Relaxed point defects in Li3Ga7N8 (Pmc21)

Each is one defect in a periodic cell, named by the atoms that it adds and removes. Nearby atoms may have rearranged, and its site needn't be the most stable one. Unless it was free, the lattice is the bulk crystal's, which may come from another functional.

One Ga vacancy (Ga55Li24N64, charge -3), loosely relaxed in r2SCAN:
143
Lattice="6.4044 -5.593 0 -6.4044 -5.593 0 0 0 -21.8648" pbc="T T T"
Li -3.199 -5.593 -21.844
Li -0.001 -5.591 -21.842
Li 3.197 -5.593 -21.844
Li -0.001 -0.003 -21.844
Ga -1.602 -8.317 -21.622
Ga 1.6 -8.317 -21.623
Ga -1.603 -2.72 -21.568
Ga 1.601 -2.72 -21.568
Li -4.796 -6.278 -20.02
Li -1.592 -6.328 -20.018
Li 1.591 -6.328 -20.018
Li 4.794 -6.278 -20.02
Li -0.001 -9.435 -19.928
Li -3.222 -3.862 -19.93
Li -0.001 -3.881 -19.932
Li 3.22 -3.863 -19.93
N -1.597 -8.381 -18.968
N 1.595 -8.381 -18.968
N -1.605 -2.791 -18.997
N 1.603 -2.791 -18.997
N -0.001 -11.143 -18.85
N -3.212 -5.56 -18.846
N -0.001 -5.57 -18.848
N 3.21 -5.56 -18.846
Ga -3.194 -7.436 -18.177
Ga 3.193 -7.436 -18.176
Ga -0.001 -1.834 -18.203
Ga -0.001 -7.438 -18.14
Ga -4.811 -4.622 -18.07
Ga -1.604 -4.641 -18.099
Ga 1.603 -4.641 -18.099
Ga 4.81 -4.622 -18.07
N -3.189 -7.427 -16.253
N 3.187 -7.427 -16.252
N -0.001 -1.835 -16.278
N -0.002 -7.421 -16.214
N -4.822 -4.598 -16.176
N -1.614 -4.606 -16.214
N 1.612 -4.605 -16.214
N 4.82 -4.598 -16.176
Ga -3.215 -5.563 -15.575
Ga 3.214 -5.563 -15.575
Ga -1.607 -2.748 -15.568
Ga 1.606 -2.748 -15.568
Ga -0.001 -11.169 -15.541
Ga -0.001 -5.563 -15.502
Ga -1.573 -8.324 -15.417
Ga 1.571 -8.323 -15.417
N -3.207 -5.585 -13.676
N 3.205 -5.586 -13.676
N -0.001 -5.388 -13.677
N -1.592 -2.707 -13.661
N 1.59 -2.707 -13.66
N -0.001 -11.182 -13.627
N -1.708 -8.415 -13.54
N 1.707 -8.415 -13.54
Ga -3.224 -7.398 -13.007
Ga 3.223 -7.398 -13.007
Ga -4.787 -4.652 -12.955
Ga 4.785 -4.651 -12.955
Ga -1.617 -4.61 -13.049
Ga 1.615 -4.609 -13.049
Ga -0.001 -1.838 -12.976
Li -0.001 -5.765 -11.711
Ga -1.456 -8.266 -11.162
Ga 1.454 -8.266 -11.164
N -1.59 -4.688 -11.155
N 1.588 -4.688 -11.155
N -4.844 -4.523 -11.058
N 4.842 -4.523 -11.058
Li -0.001 -11.145 -10.959
N -3.224 -7.431 -11.015
N 3.222 -7.431 -11.015
N -0.001 -1.909 -10.989
Li -3.269 -5.501 -10.9
Li 3.267 -5.501 -10.901
Ga -1.631 -2.92 -10.766
Ga 1.629 -2.92 -10.766
N -0.001 -7.26 -10.573
Li -1.138 -5.69 -9.661
Li 1.138 -5.689 -9.66
Li -4.838 -4.612 -9.139
Li 4.835 -4.614 -9.139
Li -3.162 -7.425 -9.032
Li 3.159 -7.426 -9.032
Li -0.001 -1.718 -9.028
Li -0.001 -7.732 -8.808
N -1.595 -2.764 -7.911
N 1.592 -2.764 -7.911
N -1.608 -8.435 -7.789
N 1.606 -8.435 -7.789
N -0.001 -5.673 -7.83
N -3.2 -5.646 -7.838
N 3.197 -5.646 -7.838
N -0.002 -0.011 -7.828
Ga -0.001 -3.782 -7.304
Ga -3.147 -3.783 -7.225
Ga 3.144 -3.783 -7.226
Ga -0.001 -9.392 -7.085
Ga -4.8 -6.534 -7.144
Ga -1.614 -6.547 -7.12
Ga 1.611 -6.547 -7.119
Ga 4.797 -6.535 -7.144
N -0.001 -3.75 -5.266
N -4.807 -6.545 -5.179
N -1.604 -6.548 -5.166
N 1.601 -6.548 -5.166
N 4.804 -6.545 -5.179
N -3.188 -3.752 -5.223
N 3.185 -3.752 -5.223
N -0.002 -9.353 -5.148
Ga -1.622 -8.409 -4.584
Ga 1.619 -8.409 -4.584
Ga -3.205 -5.599 -4.575
Ga -0.002 -5.59 -4.584
Ga 3.203 -5.599 -4.575
Ga -1.589 -2.82 -4.602
Ga 1.586 -2.82 -4.602
Ga -0.001 -0.029 -4.546
N -1.609 -8.393 -2.624
N 1.606 -8.393 -2.623
N -3.206 -5.585 -2.62
N -0.001 -5.578 -2.626
N 3.204 -5.585 -2.62
N -1.597 -2.8 -2.636
N 1.595 -2.799 -2.636
N -0.001 -0.003 -2.603
Ga -0.001 -9.332 -2.015
Ga -1.601 -6.516 -1.956
Ga 1.599 -6.516 -1.956
Ga -3.194 -3.736 -2.005
Ga -0.001 -3.731 -1.995
Ga 3.191 -3.736 -2.004
Ga -4.8 -6.528 -1.942
Ga 4.798 -6.528 -1.942
N -1.599 -6.522 -0.05
N 1.597 -6.522 -0.05
N -0.001 -9.29 -0.034
N -4.801 -6.523 -0.039
N 4.798 -6.523 -0.039
N -3.2 -3.694 -0.025
N -0.001 -3.691 -0.018
N 3.198 -3.694 -0.025

One Ga vacancy (Ga55Li24N64, charge -2, atomic moments summing to 0.7 μB), loosely relaxed in r2SCAN:
143
Lattice="6.4044 -5.593 0 -6.4044 -5.593 0 0 0 -21.8648" pbc="T T T"
Li -3.199 -5.596 -21.842
Li -0.001 -5.592 -21.842
Li 3.197 -5.596 -21.842
Li -0.001 -0.007 -21.845
Ga -1.602 -8.319 -21.656
Ga 1.6 -8.319 -21.657
Ga -1.602 -2.72 -21.598
Ga 1.6 -2.72 -21.598
Li -4.794 -6.285 -20.021
Li -1.592 -6.335 -20.02
Li 1.59 -6.336 -20.02
Li 4.792 -6.285 -20.021
Li -0.001 -9.432 -19.931
Li -3.221 -3.855 -19.931
Li -0.001 -3.872 -19.934
Li 3.219 -3.856 -19.931
N -1.606 -2.785 -18.973
N 1.604 -2.785 -18.973
N -1.598 -8.378 -18.943
N 1.595 -8.378 -18.942
N -0.001 -11.137 -18.837
N -3.212 -5.556 -18.835
N -0.001 -5.567 -18.836
N 3.21 -5.556 -18.835
Ga -3.193 -7.431 -18.168
Ga 3.191 -7.431 -18.168
Ga -0.001 -1.829 -18.2
Ga -0.001 -7.437 -18.139
Ga -4.81 -4.619 -18.066
Ga -1.605 -4.634 -18.099
Ga 1.603 -4.634 -18.099
Ga 4.808 -4.619 -18.066
N -0.001 -1.82 -16.262
N -3.185 -7.417 -16.232
N -0.001 -7.421 -16.207
N 3.183 -7.417 -16.232
N -4.815 -4.593 -16.159
N -1.612 -4.597 -16.202
N 1.61 -4.597 -16.202
N 4.813 -4.594 -16.159
Ga -3.207 -5.555 -15.567
Ga 3.205 -5.555 -15.567
Ga -1.607 -2.735 -15.574
Ga 1.605 -2.735 -15.573
Ga -0.001 -11.155 -15.536
Ga -0.001 -5.564 -15.528
Ga -1.573 -8.321 -15.419
Ga 1.571 -8.321 -15.419
N -0.001 -5.393 -13.69
N -0.001 -11.174 -13.607
N -3.183 -5.569 -13.643
N 3.181 -5.569 -13.643
N -1.591 -2.687 -13.647
N 1.589 -2.687 -13.646
N -1.698 -8.41 -13.534
N 1.696 -8.41 -13.534
Ga -1.594 -4.575 -13.084
Ga 1.592 -4.576 -13.083
Ga -3.207 -7.395 -13.003
Ga 3.205 -7.394 -13.003
Ga -4.785 -4.644 -12.963
Ga 4.784 -4.644 -12.963
Ga -0.001 -1.82 -12.964
Li -0.001 -5.92 -11.809
Ga -1.47 -8.306 -11.098
Ga 1.468 -8.304 -11.1
N -1.487 -4.646 -11.146
N 1.482 -4.647 -11.145
N -3.21 -7.442 -10.985
N 3.207 -7.44 -10.985
N -4.788 -4.554 -11.043
N 4.787 -4.555 -11.043
N -0.001 -1.884 -10.964
Li 0 -11.119 -10.946
Li -3.213 -5.528 -10.912
Li 3.21 -5.525 -10.913
Ga -1.617 -2.867 -10.697
Ga 1.615 -2.868 -10.697
N -0.001 -7.291 -10.543
Li -1.128 -5.725 -9.631
Li 1.127 -5.726 -9.63
Li -4.806 -4.647 -9.114
Li 4.804 -4.648 -9.114
Li -3.143 -7.424 -8.996
Li 3.14 -7.423 -8.996
Li -0.001 -1.689 -8.996
Li -0.001 -7.72 -8.773
N -1.595 -2.768 -7.964
N 1.593 -2.768 -7.964
N -3.194 -5.647 -7.866
N 3.192 -5.647 -7.866
N -1.615 -8.436 -7.799
N 1.613 -8.436 -7.799
N -0.001 -5.679 -7.844
N -0.001 -0.01 -7.843
Ga -0.001 -3.785 -7.322
Ga -4.797 -6.536 -7.152
Ga 4.795 -6.536 -7.152
Ga -3.145 -3.787 -7.23
Ga 3.143 -3.787 -7.23
Ga -0.001 -9.391 -7.09
Ga -1.614 -6.547 -7.114
Ga 1.612 -6.547 -7.114
N -0.001 -3.751 -5.298
N -0.001 -9.353 -5.157
N -4.805 -6.55 -5.201
N -1.604 -6.548 -5.175
N 1.602 -6.548 -5.175
N 4.803 -6.55 -5.201
N -3.186 -3.757 -5.242
N 3.183 -3.757 -5.242
Ga -1.623 -8.411 -4.592
Ga 1.62 -8.411 -4.592
Ga -3.206 -5.602 -4.58
Ga -0.001 -5.589 -4.593
Ga 3.204 -5.602 -4.58
Ga -1.588 -2.824 -4.613
Ga 1.586 -2.824 -4.613
Ga -0.001 -0.031 -4.562
N -1.597 -2.801 -2.653
N 1.595 -2.801 -2.652
N -1.609 -8.394 -2.636
N 1.607 -8.394 -2.636
N -3.207 -5.588 -2.632
N -0.001 -5.577 -2.64
N 3.205 -5.588 -2.632
N -0.001 -0.007 -2.622
Ga -0.001 -9.339 -2.03
Ga -4.801 -6.528 -1.953
Ga -1.6 -6.514 -1.966
Ga 1.598 -6.514 -1.966
Ga 4.799 -6.528 -1.953
Ga -3.194 -3.74 -2.017
Ga -0.001 -3.733 -2.008
Ga 3.192 -3.74 -2.018
N -4.8 -6.523 -0.05
N -1.599 -6.521 -0.06
N 1.597 -6.521 -0.06
N 4.798 -6.523 -0.05
N -0.001 -9.295 -0.047
N -3.199 -3.698 -0.037
N -0.001 -3.694 -0.029
N 3.197 -3.698 -0.037

One interstitial N atom (Ga56Li24N65, charge +1), loosely relaxed in r2SCAN:
145
Lattice="6.4044 -5.593 0 -6.4044 -5.593 0 0 0 -21.8648" pbc="T T T"
Li -3.004 -5.637 -21.776
Li 3.006 -5.636 -21.776
Li 0.001 -0.106 -21.834
Ga -1.61 -8.496 -21.614
Ga 1.61 -8.497 -21.609
Ga -1.589 -2.677 -21.507
Ga 1.589 -2.678 -21.507
N 0 -6.456 -21.224
Li -0.002 -4.538 -20.326
Li -4.763 -6.246 -20.024
Li 4.766 -6.243 -20.025
Li -0.003 -9.469 -19.902
Li -1.441 -6.502 -19.908
Li 1.452 -6.497 -19.909
Li -3.174 -3.888 -19.9
Li 3.179 -3.885 -19.899
N -1.596 -8.422 -18.954
N 1.598 -8.422 -18.956
N -1.623 -2.815 -19.005
N 1.625 -2.814 -19.004
N -3.179 -5.59 -18.839
N 3.181 -5.59 -18.84
N 0.001 -0.002 -18.841
N 0.001 -5.597 -18.625
Ga 0.001 -1.909 -18.251
Ga -3.204 -7.456 -18.176
Ga 3.207 -7.457 -18.177
Ga 0.002 -7.49 -18.1
Ga -4.798 -4.68 -18.079
Ga 4.799 -4.68 -18.078
Ga -1.59 -4.643 -18.073
Ga 1.591 -4.642 -18.073
N 0 -1.885 -16.272
N -3.198 -7.464 -16.229
N 0.001 -7.489 -16.175
N 3.199 -7.465 -16.229
N -4.801 -4.662 -16.171
N 4.802 -4.662 -16.17
N -1.613 -4.643 -16.155
N 1.615 -4.642 -16.155
Ga 0.001 -5.598 -15.557
Ga 0.001 -0.032 -15.563
Ga -1.61 -8.402 -15.529
Ga 1.611 -8.402 -15.529
Ga -3.198 -5.606 -15.536
Ga 3.199 -5.607 -15.536
Ga -1.597 -2.79 -15.549
Ga 1.598 -2.79 -15.549
N -1.606 -8.401 -13.595
N 1.608 -8.401 -13.596
N -3.203 -5.611 -13.604
N 0.001 -5.611 -13.614
N 3.203 -5.612 -13.604
N -1.599 -2.798 -13.609
N 1.599 -2.798 -13.609
N 0.001 -0.023 -13.623
Ga -3.206 -7.451 -12.975
Ga 0.001 -7.452 -12.986
Ga 3.207 -7.451 -12.975
Ga 0 -1.858 -12.975
Ga -4.807 -4.688 -12.919
Ga -1.598 -4.679 -12.926
Ga 1.599 -4.679 -12.926
Ga 4.808 -4.689 -12.92
N -3.202 -7.485 -10.994
N 0 -7.484 -11
N 3.202 -7.485 -10.993
Li 0 -5.591 -10.95
N -4.805 -4.669 -11.013
N -1.6 -4.667 -11.017
N 1.6 -4.667 -11.017
N 4.805 -4.669 -11.014
N 0 -1.891 -10.994
Li 0 -11.184 -10.918
Li -3.202 -5.59 -10.942
Li 3.201 -5.591 -10.942
Ga -1.6 -8.462 -10.779
Ga 1.6 -8.462 -10.776
Ga -1.601 -2.869 -10.762
Ga 1.601 -2.869 -10.764
Li -1.599 -4.863 -9.11
Li 1.598 -4.861 -9.11
Li -4.801 -4.848 -9.108
Li 4.8 -4.847 -9.108
Li -3.196 -7.324 -9.014
Li -0.002 -7.327 -9.012
Li 3.197 -7.322 -9.014
Li 0 -1.73 -9.013
N -1.601 -8.365 -7.951
N 1.599 -8.365 -7.952
N -1.603 -2.767 -7.962
N 1.601 -2.767 -7.962
N -3.197 -5.598 -7.874
N -0.001 -5.597 -7.86
N 3.196 -5.598 -7.874
N -0.001 -0.001 -7.882
Ga -0.001 -9.32 -7.224
Ga -4.804 -6.512 -7.152
Ga 4.803 -6.512 -7.152
Ga -3.202 -3.726 -7.236
Ga -0.001 -3.717 -7.237
Ga 3.2 -3.726 -7.235
Ga -1.602 -6.524 -7.139
Ga 1.6 -6.524 -7.14
N 0 -9.328 -5.253
N -3.204 -3.728 -5.27
N -0.001 -3.702 -5.267
N 3.203 -3.728 -5.269
N -4.799 -6.512 -5.22
N -1.597 -6.533 -5.196
N 1.596 -6.532 -5.196
N 4.798 -6.512 -5.22
Ga -0.001 -11.184 -4.589
Ga -1.601 -8.409 -4.62
Ga 1.6 -8.408 -4.619
Ga -3.201 -5.576 -4.604
Ga -0.001 -5.551 -4.629
Ga 3.2 -5.576 -4.603
Ga -1.618 -2.777 -4.642
Ga 1.617 -2.777 -4.642
N -1.605 -8.419 -2.651
N 1.604 -8.418 -2.651
N -0.001 -5.512 -2.656
N -1.634 -2.74 -2.7
N 1.634 -2.74 -2.7
N -3.167 -5.578 -2.636
N 3.165 -5.579 -2.635
N 0 -0.013 -2.633
Ga -1.573 -6.554 -2.1
Ga 1.571 -6.553 -2.096
Ga 0 -3.546 -2.127
Ga 0.001 -9.365 -2.023
Ga 4.769 -6.498 -1.95
Ga -3.159 -3.729 -2.018
Ga 3.158 -3.73 -2.019
Ga -4.769 -6.498 -1.95
Li -0.01 -5.293 -0.656
N 0 -3.549 -0.152
N -1.317 -6.671 -0.1
N 1.316 -6.671 -0.098
N 0 -9.403 -0.038
N -4.676 -6.49 -0.046
N 4.677 -6.489 -0.046
N -3.139 -3.723 -0.031
N 3.139 -3.723 -0.032

One interstitial N atom (Ga56Li24N65, charge -1), loosely relaxed in r2SCAN:
145
Lattice="6.4044 -5.593 0 -6.4044 -5.593 0 0 0 -21.8648" pbc="T T T"
Ga -1.589 -8.331 -21.801
Li 0.027 -5.608 -21.83
Li 3.174 -5.608 -21.831
Ga -1.614 -2.738 -21.801
Ga 1.6 -8.398 -21.595
Ga 1.601 -2.696 -21.619
Li -0.154 -9.585 -20.08
Li -4.803 -5.998 -20.145
Li -3.05 -3.991 -20.08
Li 1.601 -6.503 -19.998
Li -1.606 -6.411 -20.032
Li 4.807 -6.413 -20.033
Li -0.038 -3.865 -19.94
Li 3.239 -3.866 -19.94
N 1.6 -8.958 -19.774
N -1.597 -8.415 -18.864
N 1.601 -2.853 -18.916
N -1.605 -2.821 -18.864
N -3.175 -5.623 -18.775
N -0.027 -5.579 -18.803
N 3.228 -5.58 -18.803
N -0.027 -0.03 -18.775
N 1.601 -8.227 -18.419
Ga -3.223 -7.473 -18.159
Ga 0.02 -1.879 -18.159
Ga -0.094 -7.402 -18.051
Ga 3.296 -7.402 -18.051
Ga -4.804 -4.656 -18.128
Ga -1.617 -4.662 -18.054
Ga 1.6 -4.693 -18.091
Ga 4.819 -4.663 -18.054
N -3.211 -7.475 -16.187
N 0.008 -1.881 -16.187
N -0.031 -7.434 -16.107
N 3.233 -7.436 -16.107
N -4.803 -4.671 -16.148
N 1.602 -4.665 -16.147
N 4.806 -4.651 -16.122
N -1.605 -4.65 -16.122
Ga 1.601 -8.396 -15.559
Ga -1.616 -8.39 -15.509
Ga -3.212 -5.611 -15.534
Ga -0.004 -5.584 -15.495
Ga 3.206 -5.587 -15.495
Ga -1.585 -2.795 -15.508
Ga 1.601 -2.805 -15.534
Ga 0.01 -0.018 -15.534
N -1.608 -8.398 -13.564
N 1.601 -8.399 -13.591
N -3.201 -5.615 -13.585
N 0.003 -5.596 -13.558
N 3.199 -5.598 -13.558
N -1.594 -2.804 -13.564
N 1.601 -2.804 -13.586
N -0.001 -0.02 -13.586
Ga -3.21 -7.455 -12.957
Ga 0.002 -7.453 -12.974
Ga 3.2 -7.453 -12.972
Ga 0.008 -1.86 -12.956
Ga -4.803 -4.678 -12.918
Ga -1.608 -4.679 -12.898
Ga 1.602 -4.664 -12.888
Ga 4.809 -4.68 -12.898
N -3.204 -7.486 -10.979
N 0.001 -7.485 -10.991
N 3.2 -7.485 -10.99
Li -0.001 -5.588 -10.952
Li 3.202 -5.588 -10.952
N -4.804 -4.665 -11.012
N -1.606 -4.665 -10.995
N 1.601 -4.659 -10.986
N 4.807 -4.666 -10.995
N 0.001 -1.893 -10.979
Li -6.402 -5.59 -10.939
Li -3.205 -5.59 -10.94
Ga -1.6 -8.46 -10.738
Ga 1.601 -8.462 -10.749
Ga -1.603 -2.867 -10.739
Ga 1.601 -2.865 -10.692
Li -4.804 -4.855 -9.124
Li -1.598 -4.859 -9.117
Li 1.6 -4.878 -9.116
Li 4.799 -4.859 -9.117
Li -3.184 -7.305 -9.03
Li 0.004 -7.311 -9.036
Li 3.197 -7.311 -9.035
Li -0.019 -1.712 -9.03
N -1.602 -8.364 -8.023
N 1.6 -8.366 -8.018
N -1.601 -2.772 -8.023
N 1.6 -2.773 -8.04
N -3.201 -5.599 -7.92
N 0.001 -5.599 -7.919
N 3.201 -5.599 -7.919
N -0.002 -0.006 -7.92
Ga -0.003 -9.318 -7.273
Ga -3.201 -3.725 -7.273
Ga 0.001 -3.724 -7.274
Ga 3.201 -3.724 -7.274
Ga -4.804 -6.523 -7.19
Ga -1.598 -6.522 -7.181
Ga 1.601 -6.523 -7.182
Ga 4.799 -6.522 -7.181
N -0.007 -9.321 -5.329
N -4.803 -6.539 -5.275
N -1.595 -6.531 -5.269
N 1.601 -6.527 -5.273
N 4.796 -6.531 -5.269
N -3.196 -3.727 -5.329
N 0.005 -3.727 -5.328
N 3.197 -3.726 -5.328
Ga -0.001 -11.181 -4.651
Ga -1.609 -8.393 -4.653
Ga 1.601 -8.391 -4.671
Ga -3.202 -5.587 -4.652
Ga -1.594 -2.8 -4.654
Ga 0.005 -5.581 -4.635
Ga 3.197 -5.58 -4.635
Ga 1.601 -2.804 -4.647
N 1.602 -8.387 -2.76
N -1.617 -8.384 -2.727
N -3.2 -5.595 -2.729
N 0.015 -5.582 -2.707
N 3.188 -5.581 -2.707
N -1.584 -2.791 -2.727
N 1.601 -2.799 -2.714
N -0.002 -0.002 -2.729
Ga 0.008 -9.326 -2.123
Ga -3.209 -3.734 -2.123
Ga 0.014 -3.743 -2.06
Ga 3.189 -3.742 -2.06
Ga -4.803 -6.523 -2.03
Ga -1.586 -6.503 -2.028
Ga 1.602 -6.549 -1.975
Ga 4.788 -6.503 -2.029
N -0.034 -9.324 -0.214
N -3.17 -3.731 -0.214
N 1.601 -6.578 -0.099
N -4.803 -6.507 -0.127
N -1.59 -6.524 -0.117
N 4.792 -6.524 -0.117
Li -3.184 -5.608 -0.137
Li 6.386 -5.608 -0.136
N 0.016 -3.694 -0.08
N 3.185 -3.695 -0.079

One interstitial N atom (Ga56Li24N65, charge -3), loosely relaxed in r2SCAN:
145
Lattice="6.4044 -5.593 0 -6.4044 -5.593 0 0 0 -21.8648" pbc="T T T"
N 0.065 -9.217 -21.858
Li -3.192 -5.554 -21.834
Li 0.032 -11.137 -21.682
Ga -1.598 -2.701 -21.553
Ga 1.636 -2.724 -21.608
Ga 1.673 -8.165 -21.471
Ga -1.552 -8.286 -21.416
Li 1.638 -6.163 -20.122
Li -4.779 -6.35 -20.021
Li -1.594 -6.283 -20.02
Li 4.797 -6.2 -20.025
Li -3.275 -3.874 -19.913
Li 0.014 -3.905 -19.942
Li 3.258 -3.89 -19.917
Li 0.266 -9.409 -19.796
N 1.785 -8.015 -19.51
N -1.656 -8.278 -19.244
N -1.609 -2.893 -18.997
N 1.61 -2.863 -18.958
N 0.019 -0.209 -18.954
N -3.227 -5.591 -18.797
N 0.012 -5.545 -18.812
N 3.318 -5.478 -18.771
Ga 3.2 -7.403 -18.35
Ga 0.072 -7.454 -18.311
Ga -3.177 -7.498 -18.25
Ga -0.036 -1.971 -18.23
Ga -1.616 -4.683 -18.075
Ga 1.654 -4.677 -18.082
Ga 5.079 -4.564 -18.033
Ga -4.866 -4.96 -17.916
N 0.382 -9.139 -17.605
N -3.208 -7.569 -16.262
N 3.08 -7.533 -16.34
N 1.569 -4.668 -16.151
N -0.075 -1.963 -16.237
N -0.156 -7.293 -16.053
N 4.756 -4.759 -16.09
N -1.651 -4.66 -16.147
N -4.748 -4.971 -15.959
Ga 1.378 -8.532 -15.884
Ga -1.604 -8.449 -15.574
Ga 3.133 -5.689 -15.597
Ga -1.728 -2.819 -15.604
Ga 1.571 -2.822 -15.584
Ga -3.127 -5.752 -15.489
Ga -0.042 -5.536 -15.483
Ga -0.046 -0.123 -15.508
N 1.548 -8.46 -13.693
N -1.65 -8.457 -13.583
N 3.147 -5.664 -13.614
N -1.655 -2.835 -13.625
N 1.571 -2.828 -13.61
N -0.048 -0.09 -13.553
N -3.177 -5.676 -13.534
N -0.021 -5.589 -13.522
Ga -0.021 -7.489 -13.083
Ga -3.232 -7.51 -12.965
Ga 3.124 -7.514 -13.046
Ga -4.825 -4.713 -13.003
Ga -0.045 -1.926 -12.981
Ga -1.627 -4.685 -12.895
Ga 1.594 -4.693 -12.912
Ga 4.754 -4.74 -12.948
N -4.824 -4.705 -11.056
Li -0.021 -0.03 -11.067
N -3.227 -7.519 -10.972
N -0.028 -7.507 -11.03
N 3.161 -7.513 -11.019
Li -3.22 -5.62 -11.034
Li -0.02 -5.612 -11.044
Li 3.178 -5.627 -10.983
N -1.624 -4.675 -10.979
N 1.59 -4.683 -10.993
N 4.775 -4.707 -11.02
N -0.029 -1.928 -10.983
Ga 1.56 -8.498 -10.852
Ga -1.615 -8.495 -10.82
Ga -1.644 -2.878 -10.733
Ga 1.575 -2.89 -10.71
Li -4.812 -4.87 -9.15
Li -1.609 -4.881 -9.106
Li 1.582 -4.894 -9.11
Li 4.803 -4.862 -9.125
Li -3.183 -7.315 -9.02
Li -0.007 -7.325 -9.044
Li 3.141 -7.328 -9.03
Li -0.023 -1.696 -9.025
N -1.605 -8.359 -7.964
N 1.594 -8.356 -7.953
N -1.612 -2.763 -7.983
N 1.594 -2.763 -7.988
N -3.208 -5.593 -7.881
N -0.006 -5.595 -7.877
N 3.192 -5.594 -7.885
N 6.4 -5.589 -7.884
Ga -0.004 -9.309 -7.222
Ga -3.21 -3.719 -7.223
Ga -0.006 -3.713 -7.235
Ga 3.198 -3.716 -7.229
Ga -4.809 -6.51 -7.141
Ga -1.606 -6.52 -7.135
Ga 1.593 -6.517 -7.129
Ga 4.796 -6.513 -7.146
N 0.003 -9.299 -5.279
N -3.196 -3.709 -5.278
N 0.004 -3.701 -5.287
N 3.207 -3.702 -5.282
N -4.804 -6.511 -5.221
N -1.601 -6.515 -5.223
N 1.606 -6.509 -5.217
N 4.812 -6.509 -5.23
Ga 0.004 -11.144 -4.567
Ga -1.591 -8.376 -4.58
Ga 1.604 -8.378 -4.586
Ga -3.199 -5.563 -4.571
Ga -0.004 -5.556 -4.588
Ga 3.216 -5.555 -4.584
Ga -1.598 -2.777 -4.591
Ga 1.607 -2.781 -4.587
N -1.575 -8.359 -2.661
N 1.611 -8.359 -2.676
N -3.197 -5.551 -2.653
N -0.012 -5.537 -2.678
N 3.239 -5.537 -2.672
N -1.586 -2.757 -2.67
N 1.617 -2.769 -2.66
N 0.018 -11.125 -2.645
Ga 1.612 -6.475 -2.002
Ga -3.197 -3.689 -1.988
Ga 0.006 -3.702 -1.999
Ga 3.24 -3.693 -1.983
Ga 0.027 -9.272 -1.92
Ga -4.799 -6.482 -1.942
Ga -1.595 -6.503 -1.932
Ga 4.833 -6.484 -1.942
N 1.617 -6.406 -0.167
N -4.786 -6.515 -0.058
N -1.598 -6.503 -0.059
N 4.834 -6.498 -0.055
N -3.182 -3.652 -0.068
Li -0.007 -5.561 -0.009
Li 3.239 -5.55 -0.029
N 0.012 -3.66 -0.043
N 3.249 -3.659 -0.042
